Relaxed structures from a DFT study of these cases:
- tetrakis(dimethylamido)hafnium adsorbed on a full inhibitor layer of acetylacetone (enol) (bound by Hacac + OH* → C5H7O2* + H2O; 4.1 per nm²) on amorphous MoO3 with 4.1 OH per nm² (a model of molybdenum's native oxide)
- the reaction [C5H7O2]* + Hf(NMe2)4 → NMe2* + [C5H7O2]Hf(NMe2)3* (Hf(NMe2)4 = tetrakis(dimethylamido)hafnium) at a full inhibitor layer of acetylacetone (enol) (bound by Hacac + OH* → C5H7O2* + H2O; 4.1 per nm²) on amorphous MoO3 with 4.1 OH per nm² (a model of molybdenum's native oxide)
- the reaction Hf(NMe2)4 → Hf(NMe2)3* + NMe2* (Hf(NMe2)4 = tetrakis(dimethylamido)hafnium) at a full inhibitor layer of acetylacetone (enol) (bound by Hacac + OH* → C5H7O2* + H2O; 4.1 per nm²) on amorphous MoO3 with 4.1 OH per nm² (a model of molybdenum's native oxide)
- tetrakis(dimethylamido)hafnium adsorbed on a full inhibitor layer of acetylacetone (enol) (bound by Hacac + OH* → C5H7O2* + H2O; 4.1 per nm²), less one molecule per cell, on amorphous MoO3 with 4.1 OH per nm² (a model of molybdenum's native oxide)
- the reaction [C5H7O2]* + Hf(NMe2)4 → NMe2* + [C5H7O2]Hf(NMe2)3* (Hf(NMe2)4 = tetrakis(dimethylamido)hafnium) at a full inhibitor layer of acetylacetone (enol) (bound by Hacac + OH* → C5H7O2* + H2O; 4.1 per nm²), less one molecule per cell, on amorphous MoO3 with 4.1 OH per nm² (a model of molybdenum's native oxide)
- the reaction O-H* + Hf(NMe2)4 → O-Hf(NMe2)3* + HNMe2 (Hf(NMe2)4 = tetrakis(dimethylamido)hafnium) at a full inhibitor layer of acetylacetone (enol) (bound by Hacac + OH* → C5H7O2* + H2O; 4.1 per nm²), less one molecule per cell, on amorphous MoO3 with 4.1 OH per nm² (a model of molybdenum's native oxide)

They can include metastable forms and reference structures, such as a clean host or a free molecule. Learned potentials proposed many of the starting structures, and made any amorphous part.

A slab (C38H66HfMo24N4O81), relaxed in r2SCAN+rVV10 with the first 43 atoms held:
214
Lattice="13 0 0 -6.5 11.2583 0 0 0 35" pbc="T T F"
O -2.151 4.494 6
O -0.95 9.185 7.228
O 8.567 1.091 7.396
Mo -2.117 4.834 7.626
O -1.539 6.527 7.747
O 6.435 5.624 7.984
O 9.152 5.327 8.115
O -0.499 4.087 8.322
O 10.257 3.019 8.429
O 5.813 8.746 8.506
O 2.169 2.164 8.592
O 3.189 4.625 8.637
Mo -1.074 8.255 8.609
O 0.763 7.199 8.722
Mo 8.963 1.84 8.828
O 2.924 8.847 8.979
O 7.749 3.328 9.081
Mo 7.602 5.463 9.164
O -2.623 8.65 9.317
O 4.824 2.537 9.488
Mo 2.947 3.269 9.6
O 0.022 9.267 9.84
O 9.829 0.616 9.915
O -0.38 1.605 9.936
O 7.693 7.056 9.885
Mo 1.635 8.255 9.87
Mo -0.291 3.282 9.985
O -5.095 9.765 10.029
O 7.378 1.193 10.089
Mo 6.277 8.704 10.109
O -2.503 11.09 10.23
Mo 6.331 2.698 10.397
O 1.331 3.843 10.587
O 6.424 4.612 10.554
O -1.199 6.78 10.633
O 5.244 7.024 10.683
O 5.21 9.742 10.908
Mo -3.538 9.984 10.949
O 9.081 5.018 10.977
O -1.529 3.874 11.064
O 2.178 7.141 11.236
O 3.85 4.557 11.278
O 2.118 9.838 11.312
O 3.038 2.102 11.447
Mo 8.997 0.256 11.64
O 9.151 2.428 11.616
Mo 4.91 5.768 11.915
O 5.955 2.444 12.048
O -2.683 8.625 12.025
Mo 9.701 4.017 12.232
Mo -1.525 7.195 12.262
O 7.403 8.326 12.386
O -4.125 10.908 12.358
O 10.279 0.203 12.717
O 0.707 2.036 12.775
O 0.094 7.704 12.788
O 7.508 0.563 12.861
O -2.147 5.665 12.904
Mo 2.619 1.638 13.046
O 6.15 5.222 13.045
O 3.903 6.689 13.112
Mo 2.009 7.123 13.212
O 4.436 0.808 13.537
O 11.178 3.022 13.494
O 8.6 4.184 13.577
Mo 6.161 1.193 13.953
O 3.029 2.941 14.033
O 1.498 5.692 13.95
Mo 7.414 8.158 14.113
Mo -0.437 2.26 14.222
O 2.138 8.377 14.347
O 6.387 2.861 14.612
O 7.876 6.499 14.627
O 5.829 8.388 14.619
O 1.347 0.749 14.734
O -1.878 7.623 14.665
Mo 7.031 4.712 14.973
O -4.452 9.367 15.083
O 0.271 3.403 15.211
O 6.409 0.255 15.332
O 11.674 1.04 15.397
O 5.628 5.305 15.728
O -1.853 5.197 15.883
H 2.589 5.967 16.125
Mo -4.556 10.951 16.055
O 3.516 0.258 16.23
Mo -1.663 6.841 16.192
O 8.028 4.324 16.292
O 0.3 6.758 16.298
H 3.323 7.564 16.386
O 6.446 10.19 16.502
O 3.724 10.263 16.631
C 2.602 6.843 16.771
C 1.241 7.457 16.846
H 6.006 2.035 16.929
Mo 5.07 11.217 16.891
O -3.466 7.156 16.955
O 0.949 1.23 17.158
O -1.318 8.773 17.179
H 5.265 3.611 17.324
H 7.235 8.17 17.485
C 1.021 8.663 17.481
H 7.052 6.424 17.647
C -0.236 9.28 17.59
C 5.724 2.708 17.733
H 2.922 6.545 17.773
H 1.882 9.22 17.818
O 10.664 1.546 17.855
H 1.487 3.854 17.897
H 4.968 8.434 17.882
O -4.379 10.311 18.016
H -1.23 11.119 17.959
H 0.551 11.223 18.043
H -0.142 3.268 18.067
C -4.018 7.134 18.118
C 7.506 7.312 18.1
C 1.376 1.784 18.237
C -0.32 10.611 18.273
H 4.976 2.21 18.36
O 7.955 2.331 18.427
O 10.043 4.118 18.408
O -1.243 6.377 18.365
C 0.864 3.161 18.474
C 6.897 3.071 18.567
H 3.562 8.861 18.836
C 4.625 8.615 18.901
O 5.467 10.865 18.889
Mo 9.807 2.581 19.013
C -4.036 11.02 19.026
C 2.241 1.136 19.117
H 7.116 7.451 19.107
C -3.337 6.927 19.3
C -1.988 6.523 19.361
H -0.343 10.46 19.359
H 0.887 3.438 19.525
C 6.814 4.079 19.516
H 5.91 4.672 19.534
H 4.734 7.7 19.477
C 5.364 9.747 19.544
H 2.055 5.574 19.69
H 3.799 5.843 19.728
H -2.595 9.662 19.764
H 2.505 1.636 20.038
O 9.28 0.852 20.214
H 3.143 4.258 20.166
C 2.973 5.335 20.245
H -3.9 6.975 20.222
C -3.424 10.256 20.151
O 11.242 2.682 20.38
H -4.167 9.551 20.532
C 7.735 4.224 20.56
H -0.391 5.839 20.613
O 8.8 3.538 20.67
C -1.417 6.19 20.715
C 5.852 9.55 20.823
H -3.1 10.91 20.958
H -2.025 5.41 21.181
H 5.661 8.567 21.242
H 2.161 9.912 21.246
H 4.384 1.862 21.258
H 1.607 7.396 21.276
O 0.451 0.327 21.354
C 9.595 0.554 21.4
H 6.753 5.963 21.367
H -1.446 7.069 21.366
H 3.331 7.797 21.382
C 11.373 2.227 21.588
N 2.872 5.734 21.631
C 7.427 5.165 21.685
C 6.595 10.447 21.659
H 0.415 2.731 21.816
H 5.094 3.393 21.755
C 2.549 7.139 21.785
C 2.361 10.659 22.013
C 10.566 1.251 22.139
C 4.656 2.464 22.138
H 8.351 5.584 22.081
C -0.522 2.865 22.358
H -0.717 3.936 22.443
H 1.395 11.02 22.38
H 6.93 4.623 22.496
H 2.419 0.965 22.685
H 5.454 1.924 22.673
H 2.424 7.396 22.846
H 2.906 10.215 22.844
N 3.519 2.744 22.992
H 7.446 8.922 22.953
C 6.946 9.891 23.034
H 10.782 0.929 23.147
H -0.415 2.43 23.349
Hf 3.198 4.709 23.34
H 0.277 6.014 23.387
H 4.895 7.318 23.389
C 2.884 1.546 23.492
H 6.033 9.725 23.614
H -5.414 10.591 23.568
H 6.494 6.744 23.873
H 3.603 0.896 24.016
H 2.09 1.808 24.196
C 5.428 6.746 24.154
N 4.902 5.406 24.262
C 0.373 5.66 24.417
N 1.601 4.921 24.589
H -0.509 5.04 24.639
H 6.715 4.578 24.981
H 0.323 6.536 25.083
H 5.354 7.303 25.102
C 5.642 4.627 25.232
H 5.268 3.599 25.27
C 1.755 4.434 25.944
H 2.707 3.903 26.063
H 0.954 3.729 26.216
H 5.573 5.05 26.247
H 1.741 5.249 26.684

A slab (C38H66HfMo24N4O81), relaxed in r2SCAN+rVV10 with the first 43 atoms held:
214
Lattice="13 0 0 -6.5 11.2583 0 0 0 35" pbc="T T F"
O -2.151 4.494 6
O -0.95 9.185 7.228
O 8.567 1.091 7.396
Mo -2.117 4.834 7.626
O -1.539 6.527 7.747
O 6.435 5.624 7.984
O 9.152 5.327 8.115
O -0.499 4.087 8.322
O 10.257 3.019 8.429
O 5.813 8.746 8.506
O 2.169 2.164 8.592
O 3.189 4.625 8.637
Mo -1.074 8.255 8.609
O 0.763 7.199 8.722
Mo 8.963 1.84 8.828
O 2.924 8.847 8.979
O 7.749 3.328 9.081
Mo 7.602 5.463 9.164
O -2.623 8.65 9.317
O 4.824 2.537 9.488
Mo 2.947 3.269 9.6
O 0.022 9.267 9.84
O 9.829 0.616 9.915
O -0.38 1.605 9.936
O 7.693 7.056 9.885
Mo 1.635 8.255 9.87
Mo -0.291 3.282 9.985
O -5.095 9.765 10.029
O 7.378 1.193 10.089
Mo 6.277 8.704 10.109
O -2.503 11.09 10.23
Mo 6.331 2.698 10.397
O 1.331 3.843 10.587
O 6.424 4.612 10.554
O -1.199 6.78 10.633
O 5.244 7.024 10.683
O 5.21 9.742 10.908
Mo -3.538 9.984 10.949
O 9.081 5.018 10.977
O -1.529 3.874 11.064
O 2.178 7.141 11.236
O 3.85 4.557 11.278
O 2.118 9.838 11.312
O 3.036 2.094 11.439
Mo 9.005 0.253 11.64
O 9.158 2.428 11.624
Mo 4.906 5.77 11.915
O 5.952 2.442 12.047
O -2.682 8.625 12.04
Mo 9.702 4.02 12.235
Mo -1.523 7.199 12.26
O -4.126 10.911 12.35
O 7.401 8.316 12.375
O 10.283 0.198 12.721
O 0.718 2.051 12.791
O 0.09 7.718 12.796
O 7.511 0.562 12.851
O -2.152 5.678 12.913
O 6.149 5.22 13.038
Mo 2.637 1.654 13.051
O 3.895 6.683 13.116
Mo 2.002 7.122 13.218
O 4.433 0.809 13.535
O 11.187 3.04 13.507
O 8.6 4.189 13.578
Mo 6.166 1.19 13.941
O 1.475 5.691 13.947
O 3.058 2.98 14.002
Mo 7.417 8.163 14.103
Mo -0.421 2.288 14.234
O 2.142 8.356 14.371
O 6.392 2.854 14.601
O 7.858 6.501 14.631
O 5.838 8.422 14.614
O 1.412 0.776 14.746
O -1.86 7.581 14.763
Mo 7.021 4.714 14.967
O -4.428 9.371 15.039
O 0.281 3.43 15.229
O 6.42 0.242 15.313
O 11.716 1.046 15.4
O 5.605 5.289 15.71
O -1.977 5.153 15.967
Mo -4.489 10.944 16.038
H 2.544 5.836 16.086
O 3.597 0.212 16.2
O 8.003 4.317 16.294
Mo -1.736 6.787 16.289
O 0.231 6.579 16.447
H 3.313 7.397 16.464
O 6.512 10.22 16.501
O 3.799 10.215 16.611
H 5.952 1.956 16.842
C 2.56 6.674 16.78
C 1.211 7.317 16.857
Mo 5.11 11.211 16.885
O -3.563 7.188 16.977
O 1.091 1.232 17.192
H 5.224 3.541 17.235
O -1.304 8.692 17.28
H 7.103 8.202 17.415
C 1.052 8.584 17.382
H 6.885 6.454 17.502
C 5.665 2.629 17.643
H 1.944 9.15 17.602
C -0.189 9.21 17.576
O 10.608 1.511 17.812
H 2.836 6.3 17.772
H 1.401 3.803 17.872
H -1.125 11.078 17.949
H 0.656 11.145 17.93
C 7.334 7.316 18.008
O -4.292 10.247 17.979
C 8.805 7.11 18.098
H 4.788 8.427 18.143
C -0.21 10.558 18.225
C 1.57 1.735 18.271
H 4.899 2.136 18.252
O 7.874 2.207 18.383
O 9.9 4.043 18.435
C 6.826 2.967 18.501
H -0.041 3.087 18.539
O -1.445 6.317 18.488
C 1.047 3.085 18.62
O 5.543 10.951 18.87
Mo 9.713 2.483 18.994
H 6.896 7.419 19
H 3.48 9.234 18.981
C -3.857 10.933 18.969
C 2.481 1.055 19.079
C 4.48 8.815 19.116
C -3.6 6.815 19.307
H -0.174 10.437 19.314
H 5.852 4.582 19.449
C -2.263 6.391 19.435
C 6.737 3.965 19.458
H 1.136 5.972 19.53
H 1.342 3.398 19.621
H -2.447 9.511 19.645
C 5.397 9.889 19.607
H 3.33 4.472 19.687
H 2.21 7.333 19.844
H 4.427 7.995 19.829
H 2.811 1.531 19.989
H 4.223 5.956 20.044
O 9.266 0.685 20.148
C -3.227 10.146 20.068
H 8.772 6.807 20.188
C 1.625 6.543 20.33
O 11.136 2.61 20.37
C 3.603 5.166 20.495
H -3.98 9.477 20.492
C 7.603 4.042 20.554
O 8.657 3.341 20.678
H -0.887 5.37 20.717
C -1.798 5.957 20.801
C 6.003 9.711 20.833
H -2.83 10.793 20.849
H 0.837 7.02 20.916
H 4.248 4.617 21.195
N 2.453 5.713 21.184
H 2.475 9.596 21.186
C 9.602 0.367 21.324
O 0.58 0.524 21.254
H -2.571 5.362 21.292
H 5.816 8.754 21.303
H 6.605 5.749 21.408
H -1.6 6.834 21.425
C 11.284 2.135 21.567
C 6.831 10.619 21.572
C 7.236 4.916 21.718
H 3.45 2.619 21.827
H 0.211 2.989 21.783
C 2.436 10.416 21.906
C 10.54 1.09 22.081
H 1.379 10.644 22.071
H 8.136 5.284 22.21
C -0.689 2.845 22.378
H 6.674 4.328 22.45
H 4.077 7.791 22.507
H 2.281 1.525 22.563
H -1.079 3.832 22.645
C 3.076 2.248 22.785
H 7.684 9.025 22.798
H 2.889 10.106 22.846
C -5.622 10.07 22.883
H 10.768 0.753 23.082
H 5.679 7.384 23.148
Hf 2.406 5.317 23.165
H 1.556 7.974 23.23
H -4.785 10.677 23.222
H 3.905 1.718 23.28
H -0.436 2.295 23.281
H -0.209 7.959 23.267
C 4.611 7.481 23.41
N 2.601 3.349 23.596
H 6.591 10.11 23.644
C 0.691 7.616 23.802
N 0.723 6.174 23.937
N 4.079 6.244 23.923
H 4.545 8.308 24.139
H -1.352 5.907 24.23
C -0.388 5.681 24.713
H -0.327 4.597 24.833
H 5.9 5.621 24.803
H 0.712 8.127 24.778
H 1.43 2.192 24.937
C 2.246 2.932 24.935
C 4.839 5.778 25.061
H 4.448 4.827 25.429
H 3.099 2.479 25.463
H 1.909 3.787 25.536
H -0.419 6.131 25.718
H 4.817 6.497 25.896

A slab (C30H42Mo24O81), relaxed in r2SCAN+rVV10 with the first 43 atoms held:
177
Lattice="13 0 0 -6.5 11.2583 0 0 0 32.5" pbc="T T F"
O -2.151 4.494 6
O -0.95 9.185 7.229
O 8.567 1.091 7.396
Mo -2.117 4.834 7.626
O -1.539 6.527 7.747
O 6.435 5.624 7.984
O 9.152 5.327 8.115
O -0.499 4.087 8.322
O 10.257 3.019 8.43
O 5.813 8.746 8.506
O 2.169 2.164 8.592
O 3.189 4.625 8.637
Mo -1.074 8.255 8.609
O 0.763 7.199 8.722
Mo 8.963 1.84 8.828
O 2.924 8.847 8.979
O 7.749 3.328 9.081
Mo 7.602 5.463 9.164
O -2.623 8.65 9.317
O 4.824 2.537 9.488
Mo 2.947 3.269 9.6
O 0.022 9.267 9.84
O 9.829 0.616 9.915
O -0.38 1.605 9.937
O 7.693 7.056 9.885
Mo 1.635 8.255 9.87
Mo -0.291 3.282 9.985
O -5.095 9.765 10.029
O 7.378 1.193 10.089
Mo 6.277 8.704 10.109
O -2.503 11.09 10.23
Mo 6.331 2.698 10.397
O 1.331 3.843 10.587
O 6.424 4.612 10.554
O -1.199 6.78 10.633
O 5.244 7.024 10.683
O 5.21 9.742 10.908
Mo -3.538 9.984 10.949
O 9.081 5.018 10.977
O -1.529 3.874 11.064
O 2.178 7.141 11.236
O 3.85 4.557 11.278
O 2.118 9.838 11.312
O 3.032 2.098 11.444
Mo 9.005 0.253 11.64
O 9.158 2.428 11.624
Mo 4.909 5.768 11.913
O 5.953 2.445 12.047
O -2.682 8.624 12.026
Mo 9.704 4.02 12.234
Mo -1.525 7.195 12.263
O 7.401 8.326 12.375
O -4.124 10.91 12.355
O 10.282 0.197 12.722
O 7.51 0.564 12.85
O 0.712 2.039 12.802
O 0.093 7.701 12.798
O -2.141 5.662 12.903
O 6.153 5.218 13.036
Mo 2.63 1.648 13.053
O 3.902 6.683 13.115
Mo 2.005 7.101 13.219
O 4.438 0.809 13.532
O 11.182 3.014 13.512
O 8.604 4.19 13.58
Mo 6.167 1.194 13.941
O 1.49 5.656 13.926
O 3.053 2.964 14.015
Mo 7.42 8.173 14.103
Mo -0.431 2.263 14.247
O 2.135 8.32 14.39
O 6.394 2.86 14.603
O 7.856 6.507 14.623
O 5.843 8.436 14.618
O -1.913 7.62 14.67
O 1.4 0.769 14.763
Mo 7.021 4.719 14.964
O -4.425 9.373 15.047
O 0.261 3.412 15.242
O 6.425 0.25 15.315
O 11.708 1.02 15.421
O 5.605 5.299 15.703
O -1.985 5.196 15.883
H 2.5 5.825 16.143
Mo -4.476 10.945 16.05
O 3.61 0.216 16.19
Mo -1.752 6.831 16.2
O 8.004 4.338 16.297
O 0.211 6.658 16.325
H 3.29 7.369 16.54
O 6.526 10.222 16.531
O 3.807 10.135 16.58
H 5.952 2 16.847
C 2.509 6.667 16.831
C 1.175 7.344 16.849
O -3.56 7.204 16.938
Mo 5.085 11.162 16.89
O 1.157 1.245 17.221
H 5.217 3.58 17.243
O -1.333 8.756 17.171
C 1.007 8.586 17.426
H 6.912 6.448 17.52
H 7.12 8.198 17.454
C -0.227 9.242 17.545
C 5.659 2.667 17.65
H 1.893 9.12 17.732
O 10.576 1.458 17.816
H 1.043 3.709 17.777
H 2.73 6.298 17.839
H -1.167 11.108 17.929
H 0.614 11.176 17.909
C 7.368 7.304 18.028
O -4.263 10.236 17.987
C 8.842 7.109 18.076
H 4.802 8.344 18.15
C -0.253 10.587 18.203
C 1.674 1.74 18.283
H 4.89 2.17 18.252
O 7.877 2.272 18.364
O 10 4.032 18.405
O -1.384 6.379 18.376
C 6.814 3.003 18.513
C 1.173 3.09 18.667
O 5.464 10.867 18.877
Mo 9.722 2.49 18.975
H 6.954 7.392 19.032
H 3.453 9.069 18.992
C -3.808 10.912 18.976
C 2.579 1.037 19.081
H 0.189 2.97 19.131
C 4.471 8.698 19.129
C -3.519 6.829 19.266
H -0.213 10.46 19.291
H 1.835 3.572 19.386
C -2.162 6.462 19.353
C 6.716 3.976 19.498
H 5.81 4.566 19.528
C 5.34 9.811 19.626
H -2.445 9.45 19.668
H 4.453 7.86 19.824
H 2.937 1.509 19.984
O 9.216 0.71 20.135
C -3.21 10.108 20.081
H 8.888 6.827 20.17
O 11.138 2.583 20.37
H -3.987 9.464 20.5
O 8.695 3.395 20.643
C 7.626 4.078 20.553
H -0.548 5.918 20.648
C -1.622 6.086 20.706
C 5.939 9.687 20.863
H -2.801 10.744 20.864
H -2.113 5.163 21.028
O 0.538 0.514 21.147
H 2.409 9.608 21.133
C 9.544 0.369 21.305
H -1.846 6.859 21.446
H 5.761 8.749 21.377
H 6.611 5.753 21.452
C 6.774 10.638 21.543
C 11.257 2.104 21.569
C 7.313 4.965 21.722
H 0.182 2.952 21.812
C 2.363 10.417 21.864
H 1.305 10.649 22.014
C 10.49 1.072 22.073
H 8.234 5.396 22.113
C -0.719 2.797 22.402
H 6.866 4.362 22.517
H -1.113 3.775 22.694
H 7.695 9.145 22.842
H 2.798 10.092 22.806
C -5.672 10.173 22.883
H 10.702 0.728 23.075
H -4.874 10.841 23.201
H -0.474 2.224 23.294
H 6.53 10.197 23.633

A slab (C30H42Mo24O81), relaxed in r2SCAN+rVV10 with the first 43 atoms held:
177
Lattice="13 0 0 -6.5 11.2583 0 0 0 32.5" pbc="T T F"
O -2.151 4.494 6
O -0.95 9.185 7.229
O 8.567 1.091 7.396
Mo -2.117 4.834 7.626
O -1.539 6.527 7.747
O 6.435 5.624 7.984
O 9.152 5.327 8.115
O -0.499 4.087 8.322
O 10.257 3.019 8.43
O 5.813 8.746 8.506
O 2.169 2.164 8.592
O 3.189 4.625 8.637
Mo -1.074 8.255 8.609
O 0.763 7.199 8.722
Mo 8.963 1.84 8.828
O 2.924 8.847 8.979
O 7.749 3.328 9.081
Mo 7.602 5.463 9.164
O -2.623 8.65 9.317
O 4.824 2.537 9.488
Mo 2.947 3.269 9.6
O 0.022 9.267 9.84
O 9.829 0.616 9.915
O -0.38 1.605 9.937
O 7.693 7.056 9.885
Mo 1.635 8.255 9.87
Mo -0.291 3.282 9.985
O -5.095 9.765 10.029
O 7.378 1.193 10.089
Mo 6.277 8.704 10.109
O -2.503 11.09 10.23
Mo 6.331 2.698 10.397
O 1.331 3.843 10.587
O 6.424 4.612 10.554
O -1.199 6.78 10.633
O 5.244 7.024 10.683
O 5.21 9.742 10.908
Mo -3.538 9.984 10.949
O 9.081 5.018 10.977
O -1.529 3.874 11.064
O 2.178 7.141 11.236
O 3.85 4.557 11.278
O 2.118 9.838 11.312
O 2.981 2.057 11.397
Mo 9.044 0.247 11.638
O 9.181 2.421 11.66
Mo 4.888 5.776 11.92
O -2.697 8.588 12.044
O 6.018 2.483 12.068
Mo 9.703 4.037 12.249
Mo -1.524 7.194 12.262
O -4.101 10.904 12.334
O 7.327 8.366 12.371
O 10.321 0.159 12.721
O 0.096 7.766 12.752
O 7.587 0.573 12.91
O -2.122 5.641 12.901
Mo 2.744 1.734 13.08
O 0.757 1.905 13.056
O 6.119 5.225 13.054
O 3.841 6.651 13.12
Mo 1.953 7.087 13.219
O 4.518 0.924 13.433
O 11.125 2.982 13.624
O 8.592 4.24 13.579
O 3.114 3.184 13.844
O 1.382 5.626 13.842
Mo 6.228 1.253 13.934
Mo 7.181 8.191 14.091
Mo -0.457 2.285 14.364
O 2.087 8.246 14.459
O 5.556 8.377 14.479
O 7.73 6.557 14.638
O 6.493 2.874 14.654
O -1.783 7.532 14.677
O 2.216 0.685 14.792
H 9.494 0.4 15.033
Mo 7.017 4.759 15.005
O -2.258 10.123 15.064
O -4.845 9.347 15.194
O 6.353 0.301 15.326
O 0.25 3.423 15.368
O 12.089 0.862 15.512
O -1.981 5.148 15.85
O 5.557 5.208 15.752
Mo -3.641 10.65 15.819
H 1.685 10.781 15.822
C 2.694 11.156 15.963
H 3.387 10.328 16.097
H 2.451 5.25 16.157
Mo -1.688 6.76 16.212
H 3.306 6.801 16.214
O 8.035 4.46 16.33
O 0.275 6.346 16.37
O 3.752 1.119 16.674
C 2.596 6.157 16.739
O -3.522 7.251 16.836
H 7.287 1.617 16.904
C 1.301 6.877 16.928
O 5.342 9.741 16.911
H 6.772 6.864 17.023
C 9.267 0.866 17.077
O -0.961 8.566 17.126
O -5.36 11.193 17.11
Mo 12.428 0.04 17.201
H 4.377 3.484 17.24
H 7.282 8.497 17.402
C 8.197 1.646 17.485
O 10.408 0.958 17.712
H 2.687 3.429 17.696
H 3.04 5.923 17.711
C 1.254 8.048 17.676
C 0.117 8.856 17.716
O -3.213 10.028 17.703
C 3.617 1.576 17.849
C 7.314 7.467 17.754
C 8.734 7.033 17.869
H -0.315 10.928 17.856
C 3.683 3.06 17.968
O 10.508 3.812 17.965
O -0.448 1.969 18.053
H 2.171 8.402 18.123
H 6.698 3.747 18.548
O -1.524 6.419 18.459
C 0.131 10.148 18.475
C 8.183 2.279 18.723
H 6.804 7.398 18.715
H 4.413 8.654 18.658
H 1.136 10.438 18.776
C -3.19 10.638 18.837
Mo 11.138 2.595 18.907
C 3.393 0.755 18.965
H 3.923 3.391 18.978
H 6.092 2.2 19.147
C 9.208 6.55 19.071
C 6.922 2.905 19.213
O 5.809 10.979 19.219
C -2.42 6.403 19.336
H 3.398 9.947 19.264
H -0.483 10.043 19.374
O 9.19 2.324 19.526
C 4.184 9.243 19.548
O -0.595 4.004 19.65
H 2.136 4.527 19.814
H 1.013 5.867 19.923
H 8.513 6.486 19.898
H -2.421 9.003 19.92
H 3.311 1.19 19.951
H -4.159 9.197 20.048
C -3.214 9.745 20.029
C 5.389 10.015 19.987
H 7.038 3.261 20.234
H 3.816 8.589 20.337
C 1.371 4.982 20.45
C 0.263 3.994 20.601
C -2.019 6.297 20.788
O 11.266 2.018 20.89
H -0.951 6.459 20.904
H -3.1 10.308 20.952
H -2.274 5.308 21.177
C 6 9.714 21.183
O 1.1 0.201 21.395
H 1.825 5.242 21.405
H -2.569 7.029 21.383
C 0.166 3.15 21.699
H 5.595 8.867 21.726
C -0.874 2.231 21.815
C -5.881 10.396 21.783
H 0.891 3.223 22.495
H -4.92 8.726 22.76
H 11.538 0.486 22.866
C -5.302 9.718 23.017
C 11.885 1.494 23.089
H -4.496 10.323 23.426
H 11.092 2.008 23.64
H -0.218 1.461 23.704
H 6.926 9.571 23.777
